Crystal record: BaHfSb2O8 (C2/m)

BaHfSb2O8 was derived from BaHfAs2O8 (C2/m; itself a constructed crystal) by replacing As by Sb.

How was it computed?
Structure relaxed by HSE06 in the program VASP. Also run on that structure: LAK (VASP). Relaxed separately: r2SCAN (VASP) and the machine-learned potential MACE-MPA-0.

Computing times, on virtual CPUs of a shared Intel Xeon server
Method | k-points | One run
HSE06 (VASP) | 3×3×2 | 6 min on 12 CPUs
r2SCAN (VASP) | 5×5×3 | 6.4 min on 1 CPU
LAK (VASP) | 5×5×3 | 9.8 min on 1 CPU
mBEEF (VASP) | 5×5×3 | 2.3 min on 4 CPUs
r2SCAN0 (VASP) | 3×3×2 | 6.2 min on 8 CPUs
HSE06+BSE (VASP) | 5×5×3 | 19 min on 16 CPUs
MACE-MPA-0 | n/a | under 1 s on 1 CPU
One run is the wall time to compute the 12-atom cell from scratch, at fixed geometry with those k-points, plus any analysis of its bands, orbitals and charges, which differs between methods. Semilocal runs correct the energies, forces and stresses of HSE06 (VASP) for a coarse k-mesh, and a single run's time leaves them out. The time of a method with +BSE in its name includes its semilocal bands and screening, but not the run whose gap it borrows.

Spin-orbit coupling is left out of the properties listed below, though the crystal holds Sb. The HSE06 k-mesh is coarse, which can put its gap about 0.05 eV off.

Where are the atoms?
data_BaHfSb2O8
_symmetry_space_group_name_H-M 'C2/m'
_symmetry_Int_Tables_number 12
_cell_length_a 8.877
_cell_length_b 5.925
_cell_length_c 8.002
_cell_angle_alpha 90
_cell_angle_beta 92.11
_cell_angle_gamma 90
loop_
_atom_site_label
_atom_site_fract_x
_atom_site_fract_y
_atom_site_fract_z
O1 0.2267 0 0.5349
O2 0.7032 0 0.0708
O3 0.0143 0.2382 0.3095
Sb1 0.6336 0 0.2854
Ba1 0 0 0
Hf1 0 0 0.5

Ba has 6 O at 2.72 to 2.85 Å; Hf has 6 O at 2.02 to 2.09 Å; Sb has 4 O at 1.85 to 1.89 Å.

What is known of its stability?
At 0 K, MACE-MPA-0 finds it unstable, with imaginary vibration at the zone centre (down to 41i cm⁻¹).

What does the calculation predict?
Property | HSE06 | r2SCAN | MACE-MPA-0 | LAK
Band gap (eV) | 4.35 | 3.10 | n/a | 3.24
Formation energy (eV/atom) | −2.172 | −2.320 | −2.259 | n/a
Volume per atom (Å³) | 17.53 | 16.98 | 18.21 | n/a
Bulk modulus (GPa) | n/a | n/a | 41 | n/a
Harmonic-mean electron mass (m_e) | 0.477 | 0.477 | n/a | 0.458

In HSE06 the gap is indirect. Excitons were added by the Bethe-Salpeter equation (HSE06+BSE, in VASP), on r2SCAN bands moved rigidly to the gap of HSE06. In tests, such excitons' binding energies lay 10 to 90% above those of published calculations. The ions are held still. In a polar crystal their screening weakens the real binding, at times severalfold if it is well under 1 eV. The equation's k-mesh and limited bands can put its refractive index 5% off, or 10% near the absorption edge. HSE06's gap is often 1 to 3 eV too narrow in a wide-gap crystal, and about 1 eV in a thin film, which puts the excitons too low by as much, and an index up to 15% too high. In HSE06+BSE, the lowest direct exciton's binding energy is 1.32 eV, the lowest bright exciton's energy is 3.09 eV and the mean refractive index at 589 nm is 1.92. The binding energy counts from the smallest direct gap, and that exciton is bright.